Relaxed structures from a DFT study of interstitial O near the interface of SiO2 on Si3N4

They can include metastable forms and reference structures, such as a clean host or a free molecule. Learned potentials proposed many of the starting structures, and made any amorphous part.

A periodic cell (H11N81O76Si97, charge +2), relaxed in r2SCAN:
265
Lattice="11.3 0 0 0 11.3 0 0.0291 0.0511 25.4063" pbc="T T T"
O 6.309 10.133 0.12
Si 6.885 8.616 0.223
N 1.808 6.464 0.315
Si 3.217 9.721 0.278
O 10.522 10.583 0.312
O 8.985 5.901 0.377
N 10.73 7.863 0.418
Si 9.648 2.243 0.657
O 4.996 5.933 0.796
N 4.194 8.36 0.799
O 11.086 2.95 0.941
N 1.682 9.259 0.857
Si 1.157 2.017 1.039
Si 6.119 4.799 1.061
N 3.783 11.137 1.075
N 8.306 3.076 1.251
Si 3.484 3.822 1.299
Si 5.516 10.907 1.252
Si 10.024 6.612 1.384
N 6.266 1.032 1.598
O 2.56 2.535 1.666
N 5.092 3.51 1.715
N 9.278 0.862 1.837
N 6.641 7.966 1.831
Si 1.546 6.129 1.93
Si 10.635 11.115 1.863
Si 7.78 1.578 2.042
N 11.22 5.512 1.985
N 0.676 0.888 2.216
N 2.732 4.961 2.319
N 7.114 5.267 2.422
Si 5.034 8.4 2.35
Si 1.314 9.182 2.548
Si 5.526 2.154 2.705
Si 8.042 3.872 2.748
N 5.2 10.046 2.777
Si 7.415 6.904 2.915
N 9.163 7.079 2.914
H 10.281 9.047 2.917
N 10.994 9.767 2.856
Si 3.757 11.022 2.863
N 1.499 7.536 3.055
N 7.09 2.535 3.388
Si 10.991 4.621 3.425
H 3.667 6.846 3.449
N 2.388 10.181 3.487
N 4.312 1.258 3.619
N 0.884 3.435 3.739
N 9.484 3.873 3.704
N 4.434 7.461 3.682
Si 0.712 1.704 3.814
Si 2.397 4.241 3.826
H 9.687 1.588 3.933
N 10.48 1.312 4.488
Si 9.695 6.735 4.544
N 11.187 5.992 4.641
N 6.865 7.257 4.597
N 2.446 5.666 4.72
Si 1.368 6.915 4.693
N 1.955 1.138 4.896
N 3.44 3.512 4.981
Si 3.525 1.85 5.084
Si 5.256 7.139 5.149
Si 1.904 10.709 5.067
H 7.404 2.423 5.169
N 8.545 5.532 5.261
Si 9.059 3.92 5.407
N 0.362 10.388 5.698
Si 10.332 0.3 5.796
N 9.271 7.801 5.846
N 8.043 2.674 5.939
Si 3.313 4.961 5.949
N 4.876 5.638 6.04
Si 7.823 6.838 5.981
H 5.622 10.687 6.141
N 1.857 7.695 6.191
N 3.096 10.13 6.198
H 10.943 4.875 6.292
N 8.953 10.706 6.306
N 5.079 8.233 6.54
N 10.246 4.199 6.6
N 4.189 1.499 6.659
Si 3.356 8.511 6.752
Si 4.395 11.086 6.832
Si 9.313 9.098 6.905
N 10.826 0.843 7.321
N 2.27 5.155 7.349
N 7.01 6.544 7.434
Si 0.409 10.616 7.406
Si 7.444 2.467 7.529
Si 5.795 5.248 7.464
N 6.045 3.518 7.653
Si 1.816 6.778 7.709
N 7.706 9.163 7.743
Si 7.992 10.899 7.768
N 6.785 0.846 7.903
Si 6.349 8.129 7.891
N 10.764 9.279 7.952
Si 4.647 2.511 8.066
Si 10.233 3.78 8.244
N 1.661 0.158 8.283
N 0.574 3.149 8.283
N 3.182 7.67 8.29
Si 0.56 1.466 8.49
N 8.907 2.708 8.477
N 4.341 10.678 8.525
Si 1.955 4.083 8.632
N 3.257 3.102 8.866
N 4.898 5.536 8.871
N 0.546 6.885 8.883
Si 5.646 0.322 9.216
N 8.871 11.194 9.214
Si 0.216 8.526 9.277
Si 2.753 10.647 9.303
Si 4.305 7.018 9.456
N 5.628 8.139 9.485
Si 9.36 1.505 9.62
N 10.184 4.846 9.577
H 5.243 4.969 9.639
N 5.024 1.796 9.674
N 1.725 9.346 9.79
N 11.044 1.321 10.003
H 9.343 4.795 10.136
N 1.696 4.827 10.169
Si 0.218 5.723 10.204
N 6.462 10.641 10.298
Si 3.594 2.433 10.45
O 3.034 0.132 10.749
Si 8.025 11.205 10.71
N 10.889 8.684 10.859
Si 5.875 9.137 10.879
N 2.267 1.379 10.965
N 8.38 1.621 10.996
N 3.827 6.546 11.032
H 8.764 7.072 11.047
Si 2.917 5.082 11.364
Si 1.162 9.223 11.431
Si 0.541 0.962 11.473
N 3.768 3.616 11.692
N 11.143 6.274 11.819
Si 9.94 7.568 11.775
N 4.47 9.182 11.918
O 7.057 8.77 11.954
N 0.905 10.711 12.21
Si 3.749 7.668 12.341
N 8.68 10.809 12.261
N 2.011 8.047 12.405
Si 9.011 1.231 12.531
N 10.7 1.679 12.634
O 2.2 5.449 12.779
Si 1.118 6.644 12.943
O 5.671 4.784 12.961
Si 7.419 9.977 13.038
N 6.062 11.098 13.038
Si 4.556 3.619 13.282
N 9.614 8.208 13.323
Si 4.585 10.272 13.324
H 10.222 8.993 13.539
O 3.211 11.11 13.526
O 5.36 2.269 13.588
O 7.984 1.694 13.709
N 4.644 7.077 13.764
Si 1.639 10.767 13.775
Si 6.031 6.014 13.947
O 7.467 6.811 13.913
Si 6.455 1.179 13.986
Si 0.084 1.962 14.164
O 1.196 3.123 14.168
O 0.782 6.899 14.511
O 0.859 0.602 14.576
O 3.592 3.816 14.61
Si 8.429 7.99 14.55
O 1.389 9.449 14.644
N 7.564 9.484 14.678
N 4.84 9.572 14.901
O 10.248 2.276 15.237
Si 4.484 7.949 15.26
Si 2.242 3.325 15.415
O 6.201 5.214 15.353
O 6.343 0.559 15.492
Si 1.462 8.056 15.454
Si 6.267 10.217 15.665
O 2.994 7.685 15.793
O 9.152 7.804 15.973
O 2.419 1.885 16.2
O 5.583 7.435 16.355
O 1.508 4.376 16.458
Si 10.238 2.021 16.834
O 10.475 5.784 16.832
Si 6.314 6.019 16.75
O 0.775 8.262 16.886
O 0.088 0.97 17.231
O 8.747 1.556 17.165
Si 1.695 0.911 17.347
Si 9.308 6.819 17.251
O 6.148 9.972 17.265
Si 0.201 4.681 17.425
O 7.809 6.178 17.353
O 1.972 10.585 17.451
O 10.593 3.367 17.619
O 5.462 5.164 17.777
Si 1.211 9.278 18.095
O 4.688 2.801 18.345
Si 7.967 1.802 18.551
O 7.28 3.271 18.581
Si 5.825 10.785 18.642
O 6.825 0.719 18.721
O 2.261 1.599 18.701
Si 5.799 3.918 18.737
O 9.694 7.533 18.665
O 11.098 9.749 18.74
O 4.366 0.169 18.762
O 0.602 5.155 18.903
Si 3.826 1.661 19.112
O 2.088 8.409 19.176
Si 9.99 8.876 19.544
O 9.049 1.508 19.708
O 8.565 9.596 19.777
O 6.03 9.848 19.954
O 5.723 4.6 20.195
O 3.838 6.569 20.199
Si 0.737 4.997 20.504
Si 2.508 7.481 20.462
O 3.925 2.134 20.652
O 1.825 3.818 20.723
Si 7.375 9.855 20.862
O 1.324 6.458 20.95
O 10.623 8.766 21.048
Si 4.828 5.612 21.079
Si 8.961 1.006 21.242
O 10.651 4.567 21.296
Si 3.127 3.252 21.496
O 7.666 11.335 21.508
O 10.24 0.088 21.617
O 2.893 8.479 21.696
O 8.942 2.426 22.033
O 3.967 4.56 21.977
O 5.793 6.53 21.977
O 7.285 8.714 22.018
Si 10.843 9.982 22.125
Si 10.038 3.556 22.447
O 1.119 10.29 22.378
O 2.662 2.447 22.799
Si 6.822 7.397 22.854
Si 2.192 9.219 22.933
O 11.271 2.663 22.982
O 8.104 6.483 23.274
O 10.127 9.463 23.484
Si 1.397 2.914 23.65
O 9.348 4.316 23.718
O 1.441 4.597 23.742
O 1.283 8.148 23.764
O 3.685 6.54 23.982
O 3.232 9.824 24.045
Si 8.335 5.357 24.424
N 6.127 7.77 24.389
Si 2.546 5.488 24.539
H 9.569 1.771 24.707
O 1.494 1.862 24.892
O 6.918 4.764 25.012
Si 4.709 7.157 25.108
Si 9.971 9.266 25.064
O 3.373 4.233 25.162
Si 1.082 7.98 25.347
O 8.461 8.887 25.382

A periodic cell (H11N81O76Si97, charge +2), relaxed in r2SCAN:
265
Lattice="11.3 0 0 0 11.3 0 0.0291 0.0511 25.4063" pbc="T T T"
O 6.327 10.118 0.1
Si 6.893 8.596 0.213
N 1.826 6.461 0.312
Si 3.227 9.719 0.262
O 10.524 10.57 0.304
O 8.98 5.908 0.386
N 10.745 7.852 0.414
Si 9.673 2.235 0.654
O 4.99 5.93 0.807
N 4.207 8.359 0.788
N 1.693 9.256 0.846
O 11.113 2.942 0.934
Si 1.179 2.004 1.048
Si 6.116 4.801 1.075
N 3.803 11.134 1.052
N 8.33 3.069 1.237
Si 5.537 10.9 1.23
Si 3.495 3.817 1.306
Si 10.039 6.607 1.381
N 6.288 1.027 1.575
O 2.575 2.531 1.68
N 5.103 3.506 1.719
N 9.301 0.858 1.841
N 6.655 7.953 1.823
Si 1.566 6.13 1.93
Si 10.651 11.102 1.856
Si 7.8 1.571 2.028
N 11.24 5.51 1.975
N 0.691 0.877 2.219
N 2.748 4.961 2.324
Si 5.051 8.396 2.342
N 7.126 5.26 2.426
Si 1.334 9.18 2.539
Si 5.549 2.144 2.69
Si 8.06 3.864 2.732
N 11.011 9.756 2.848
N 5.223 10.044 2.758
Si 3.78 11.02 2.839
Si 7.436 6.9 2.91
N 9.183 7.073 2.911
H 10.301 9.033 2.904
N 1.528 7.536 3.054
N 7.113 2.525 3.374
Si 11.016 4.619 3.413
H 3.701 6.841 3.46
N 2.41 10.184 3.463
N 4.337 1.251 3.598
N 0.906 3.433 3.739
N 9.507 3.875 3.68
N 4.465 7.462 3.686
Si 0.738 1.701 3.816
Si 2.418 4.239 3.832
H 9.716 1.557 3.911
N 10.505 1.322 4.492
Si 9.723 6.73 4.538
N 11.217 5.993 4.631
N 6.906 7.249 4.598
N 2.467 5.658 4.734
Si 1.402 6.917 4.694
N 1.993 1.142 4.887
N 3.474 3.512 4.973
Si 1.949 10.71 5.049
Si 3.568 1.849 5.067
H 7.435 2.405 5.168
Si 5.296 7.143 5.15
N 8.575 5.519 5.262
Si 9.088 3.904 5.378
N 0.403 10.391 5.669
Si 10.365 0.294 5.787
N 8.086 2.66 5.925
Si 3.355 4.956 5.95
N 9.311 7.782 5.852
N 4.912 5.643 6.041
Si 7.858 6.828 5.986
H 5.714 10.701 5.98
N 3.17 10.12 6.146
H 10.97 4.886 6.243
N 1.91 7.689 6.195
N 9.007 10.679 6.299
N 5.141 8.242 6.538
N 4.283 1.492 6.612
N 10.283 4.201 6.559
Si 3.416 8.513 6.746
Si 4.511 11.073 6.727
Si 9.37 9.079 6.908
N 10.847 0.838 7.324
N 2.349 5.138 7.382
N 7.048 6.537 7.442
Si 0.456 10.619 7.37
Si 7.504 2.458 7.521
Si 5.835 5.241 7.459
N 6.094 3.515 7.63
Si 1.878 6.776 7.715
N 7.774 9.155 7.775
Si 8.088 10.892 7.781
N 6.882 0.829 7.868
Si 6.399 8.131 7.901
N 10.829 9.285 7.936
Si 4.694 2.502 8.053
N 1.737 0.171 8.16
N 0.594 3.169 8.227
Si 10.265 3.797 8.209
N 3.243 7.664 8.287
Si 0.635 1.476 8.428
N 4.471 10.649 8.407
N 8.972 2.703 8.465
Si 2.001 4.04 8.643
N 3.207 2.914 8.854
N 4.926 5.495 8.875
N 0.611 6.945 8.886
Si 5.737 0.316 9.151
Si 2.865 10.683 9.175
N 8.979 11.207 9.23
Si 0.309 8.596 9.279
N 10.205 4.895 9.511
Si 4.34 6.986 9.46
N 5.669 8.112 9.5
Si 9.491 1.519 9.622
N 5.14 1.807 9.628
H 5.299 4.934 9.635
N 1.815 9.437 9.766
N 11.222 1.412 10.023
H 9.344 4.882 10.04
N 1.685 4.835 10.14
Si 0.23 5.771 10.15
Si 3.515 1.98 10.332
N 6.535 10.65 10.269
O 3.174 0.353 10.416
Si 8.094 11.237 10.708
H 8.83 7.244 10.845
N 10.958 8.835 10.854
Si 5.915 9.157 10.862
N 8.472 1.653 10.972
N 3.811 6.495 11.034
Si 2.826 5.066 11.391
Si 1.221 9.416 11.399
N 2.273 2.309 11.505
Si 0.654 1.318 11.595
N 11.136 6.369 11.737
Si 9.961 7.683 11.677
N 3.37 3.392 11.878
O 7.095 8.805 11.941
N 4.498 9.193 11.894
N 1.062 10.959 12.144
Si 3.726 7.694 12.301
N 8.702 10.87 12.293
N 2.015 8.151 12.36
Si 9.008 1.301 12.544
N 10.671 1.826 12.694
O 2.12 5.518 12.781
O 5.351 4.707 12.925
Si 1.08 6.762 12.884
Si 7.446 10.001 13.038
N 6.08 11.114 13.028
N 9.536 8.19 13.251
Si 4.616 10.272 13.31
Si 4.348 3.507 13.439
O 3.283 11.167 13.531
H 10.17 8.907 13.594
O 7.918 1.78 13.666
O 5.255 2.228 13.728
N 4.568 7.075 13.73
O 7.346 6.739 13.783
Si 1.697 10.891 13.752
Si 5.891 5.954 13.867
Si 6.436 1.178 14.006
Si 0.021 2.034 14.248
O 1.028 3.274 14.393
O 0.709 7.029 14.441
Si 8.33 7.899 14.45
O 0.926 0.728 14.556
O 1.364 9.564 14.598
N 7.541 9.431 14.658
O 3.476 3.788 14.783
N 4.84 9.563 14.884
Si 4.44 7.951 15.223
O 10.137 2.147 15.303
O 6.121 5.163 15.269
Si 1.417 8.155 15.398
O 6.391 0.519 15.498
Si 2.124 3.359 15.606
O 2.937 7.748 15.744
Si 6.268 10.179 15.664
O 9.055 7.656 15.864
O 2.306 1.904 16.339
O 5.515 7.381 16.313
O 1.489 4.432 16.665
Si 6.228 5.953 16.685
O 0.714 8.3 16.831
Si 10.168 1.953 16.905
O 10.389 5.735 16.867
O 8.679 1.495 17.234
Si 9.201 6.77 17.211
O 11.311 0.9 17.313
O 7.708 6.11 17.322
O 6.121 9.942 17.269
Si 1.615 0.874 17.449
Si 0.107 4.673 17.529
O 1.932 10.559 17.491
O 10.556 3.314 17.651
O 5.36 5.081 17.685
Si 1.153 9.245 18.094
O 4.597 2.748 18.339
Si 7.883 1.776 18.599
O 7.189 3.238 18.56
O 9.567 7.547 18.598
Si 5.706 3.88 18.698
O 11.041 9.714 18.735
Si 5.774 10.737 18.656
O 4.31 0.117 18.776
O 6.752 0.685 18.778
O 2.191 1.523 18.816
O 0.427 5.171 19.011
Si 3.775 1.606 19.149
O 2.011 8.345 19.166
Si 9.913 8.853 19.52
O 8.96 1.534 19.77
O 8.511 9.608 19.767
O 5.979 9.801 19.97
O 5.658 4.601 20.136
O 3.801 6.559 20.194
Si 2.469 7.46 20.471
Si 0.691 4.983 20.587
O 3.921 2.118 20.672
O 1.8 3.808 20.731
Si 7.331 9.829 20.872
O 1.308 6.438 21.014
O 10.551 8.723 21.025
Si 4.799 5.602 21.064
Si 8.909 0.978 21.286
O 10.625 4.54 21.394
Si 3.11 3.24 21.501
O 7.614 11.302 21.541
O 10.194 0.047 21.604
O 2.88 8.48 21.677
O 3.953 4.548 21.973
O 5.788 6.5 21.958
O 7.282 8.673 22.011
O 8.923 2.375 22.117
Si 10.806 9.939 22.1
O 1.085 10.253 22.338
Si 10.022 3.505 22.521
O 2.654 2.43 22.802
Si 6.819 7.355 22.848
Si 2.177 9.213 22.918
O 11.268 2.619 23.03
O 8.097 6.431 23.264
O 10.12 9.431 23.476
Si 1.403 2.89 23.672
O 9.345 4.271 23.79
O 1.442 4.575 23.754
O 1.285 8.135 23.757
O 3.693 6.522 23.977
O 3.218 9.825 24.026
Si 8.329 5.338 24.447
N 6.134 7.743 24.383
Si 2.553 5.473 24.54
H 9.596 1.738 24.716
O 1.529 1.834 24.907
O 6.908 4.757 25.027
Si 4.711 7.146 25.106
Si 9.977 9.249 25.06
O 3.379 4.22 25.167
Si 1.096 7.974 25.343
O 8.47 8.861 25.378

A periodic cell (H11N81O76Si97), relaxed in r2SCAN:
265
Lattice="11.3 0 0 0 11.3 0 0.0291 0.0511 25.4063" pbc="T T T"
O 6.306 10.147 0.13
Si 6.874 8.626 0.235
N 1.799 6.475 0.332
Si 3.216 9.736 0.303
O 10.504 10.591 0.319
O 9 5.905 0.361
N 10.721 7.867 0.417
Si 9.636 2.253 0.683
O 4.996 5.928 0.783
N 4.189 8.369 0.806
O 11.088 2.95 0.927
N 1.675 9.271 0.866
Si 1.156 2.016 1.05
Si 6.127 4.804 1.076
N 3.781 11.152 1.081
N 8.305 3.1 1.278
Si 3.482 3.831 1.314
Si 5.514 10.916 1.275
Si 10.015 6.617 1.402
N 6.27 1.045 1.608
O 2.563 2.537 1.658
N 5.091 3.517 1.715
N 9.268 0.872 1.83
N 6.635 7.967 1.821
Si 10.624 11.126 1.883
N 11.212 5.507 1.987
Si 1.533 6.133 1.954
Si 7.778 1.6 2.069
N 0.678 0.886 2.214
N 2.723 4.964 2.328
N 7.115 5.285 2.422
Si 5.036 8.418 2.367
Si 1.31 9.192 2.567
Si 5.521 2.162 2.719
Si 8.045 3.896 2.792
N 5.212 10.057 2.793
Si 7.403 6.926 2.944
N 9.159 7.105 2.895
N 10.987 9.769 2.852
Si 3.763 11.023 2.879
H 10.274 9.054 2.951
N 1.485 7.542 3.067
N 7.08 2.553 3.404
Si 10.99 4.61 3.439
H 3.629 6.886 3.46
N 2.39 10.183 3.498
N 4.312 1.268 3.628
N 0.891 3.424 3.732
N 9.502 3.839 3.72
N 4.414 7.48 3.68
Si 0.715 1.694 3.833
Si 2.394 4.242 3.844
H 9.711 1.777 4.094
N 10.489 1.266 4.479
Si 9.671 6.711 4.533
N 11.175 5.989 4.63
N 6.835 7.36 4.578
N 2.432 5.668 4.73
Si 1.352 6.915 4.718
N 1.967 1.133 4.901
N 3.442 3.52 4.987
Si 3.53 1.857 5.108
N 8.466 5.537 5.126
Si 1.907 10.704 5.092
H 7.411 2.461 5.197
Si 5.25 7.191 5.151
Si 9.054 3.994 5.445
N 0.363 10.374 5.696
Si 10.34 0.286 5.818
N 9.273 7.776 5.836
Si 7.801 6.829 5.919
N 8.067 2.7 5.951
Si 3.316 4.978 5.962
N 4.879 5.649 6.022
N 1.855 7.692 6.211
N 3.094 10.13 6.214
H 10.92 4.922 6.337
H 5.568 10.698 6.33
N 8.949 10.684 6.283
N 5.069 8.261 6.547
N 10.232 4.234 6.622
N 4.178 1.529 6.686
Si 3.357 8.518 6.789
Si 9.314 9.077 6.889
Si 4.307 11.117 6.941
N 10.822 0.812 7.345
N 2.281 5.158 7.371
Si 5.809 5.251 7.433
N 7.015 6.542 7.395
Si 0.429 10.594 7.419
Si 7.482 2.469 7.542
N 6.079 3.524 7.663
Si 1.821 6.781 7.739
N 7.702 9.153 7.736
Si 7.999 10.886 7.744
Si 6.338 8.127 7.827
N 6.811 0.853 7.917
N 10.76 9.254 7.946
Si 4.684 2.529 8.096
Si 10.297 3.737 8.219
N 1.694 0.113 8.268
N 0.631 3.103 8.279
N 3.168 7.677 8.318
Si 0.613 1.43 8.472
N 8.951 2.68 8.482
Si 1.972 4.045 8.631
N 4.275 10.78 8.645
N 3.302 3.11 8.898
N 4.919 5.532 8.851
N 0.566 6.912 8.935
Si 5.669 0.337 9.223
N 8.896 11.147 9.189
Si 0.204 8.564 9.305
Si 4.297 6.999 9.423
N 5.627 8.126 9.454
Si 9.422 1.448 9.579
N 10.226 4.808 9.569
H 5.268 4.958 9.61
Si 2.712 10.814 9.592
N 5.082 1.812 9.716
N 1.643 9.448 9.865
N 11.08 1.265 9.994
H 9.383 4.726 10.119
N 1.702 4.81 10.17
Si 0.232 5.706 10.195
N 6.498 10.63 10.297
Si 3.556 2.287 10.427
N 2.351 1.063 10.689
Si 8.073 11.177 10.673
Si 5.926 9.125 10.789
N 10.844 8.66 10.895
N 8.439 1.573 10.974
N 3.84 6.5 11.017
H 8.749 7 11.089
Si 2.919 5.01 11.344
O 3.629 10.354 11.252
Si 0.654 0.894 11.389
Si 1.116 9.22 11.465
N 3.683 3.488 11.718
N 11.149 6.225 11.838
Si 9.943 7.511 11.779
N 4.427 9.236 11.852
O 6.95 8.729 12
N 8.674 10.753 12.247
Si 3.684 7.609 12.306
N 0.885 10.685 12.286
N 1.999 8.031 12.424
Si 9.073 1.179 12.492
N 10.757 1.629 12.61
O 2.248 5.444 12.781
O 5.588 4.791 12.921
Si 1.121 6.603 12.938
Si 7.391 9.97 13.02
N 6.049 11.116 13.043
Si 4.523 3.574 13.262
N 9.613 8.164 13.33
Si 4.561 10.355 13.375
H 10.166 9.003 13.483
O 5.422 2.299 13.635
O 8.045 1.651 13.686
N 4.674 7.148 13.698
O 3.179 11.139 13.666
Si 1.599 10.751 13.829
Si 6.006 6.011 13.895
O 7.459 6.782 13.914
Si 6.509 1.187 13.98
Si 0.084 1.926 14.145
O 1.213 3.076 14.16
O 0.797 6.849 14.52
Si 8.42 7.976 14.535
O 3.595 3.781 14.626
O 0.82 0.573 14.658
O 1.372 9.419 14.688
N 7.562 9.472 14.662
N 4.848 9.598 14.914
O 10.263 2.294 15.232
Si 4.498 7.972 15.224
O 6.143 5.208 15.308
Si 2.238 3.298 15.41
O 6.397 0.56 15.49
Si 1.474 8.01 15.45
Si 6.295 10.22 15.657
O 3.02 7.656 15.76
O 9.12 7.802 15.979
O 2.418 1.872 16.224
O 5.594 7.438 16.319
O 1.493 4.355 16.449
Si 6.295 6.005 16.704
Si 10.236 2.027 16.821
O 10.464 5.779 16.825
O 0.815 8.197 16.905
O 8.741 1.565 17.151
Si 9.284 6.802 17.238
O 0.072 0.976 17.262
O 7.792 6.136 17.315
O 6.17 9.973 17.261
Si 1.679 0.897 17.352
Si 0.193 4.676 17.416
O 1.95 10.57 17.456
O 10.575 3.371 17.624
O 5.446 5.156 17.742
Si 1.209 9.25 18.094
O 4.674 2.803 18.346
Si 7.966 1.808 18.54
O 7.269 3.274 18.566
Si 5.831 10.786 18.633
O 4.37 0.168 18.747
O 6.822 0.727 18.717
O 2.253 1.574 18.713
Si 5.788 3.925 18.72
O 9.655 7.506 18.665
O 11.08 9.706 18.717
O 0.602 5.156 18.891
Si 3.819 1.654 19.111
O 2.092 8.417 19.197
Si 9.973 8.851 19.54
O 9.047 1.511 19.696
O 8.555 9.587 19.765
O 6.028 9.856 19.949
O 5.726 4.621 20.169
O 3.834 6.571 20.199
Si 0.74 4.993 20.494
Si 2.508 7.483 20.48
O 3.924 2.126 20.652
O 1.839 3.823 20.701
O 1.318 6.456 20.944
Si 7.373 9.851 20.861
O 10.608 8.752 21.043
Si 4.833 5.619 21.077
Si 8.973 1.002 21.232
O 10.654 4.558 21.278
Si 3.128 3.252 21.496
O 7.672 11.335 21.494
O 10.247 0.073 21.587
O 2.896 8.469 21.717
O 8.958 2.42 22.02
O 3.983 4.552 21.963
O 5.796 6.54 21.966
O 7.28 8.714 22.011
Si 10.843 9.969 22.125
Si 10.044 3.558 22.448
O 1.123 10.272 22.354
O 2.655 2.457 22.795
Si 6.813 7.403 22.871
O 11.283 2.676 22.975
Si 2.192 9.216 22.957
O 8.095 6.485 23.269
O 10.131 9.475 23.485
Si 1.402 2.93 23.668
O 9.338 4.33 23.691
O 1.445 4.614 23.734
O 1.275 8.152 23.778
O 3.675 6.547 23.99
O 3.223 9.836 24.056
Si 8.332 5.363 24.431
N 6.11 7.787 24.385
Si 2.537 5.503 24.564
H 9.543 1.81 24.72
O 1.497 1.87 24.893
O 6.917 4.768 25.008
Si 4.7 7.169 25.124
Si 9.963 9.272 25.077
O 3.355 4.237 25.17
O 8.444 8.883 25.334
Si 1.076 7.993 25.371
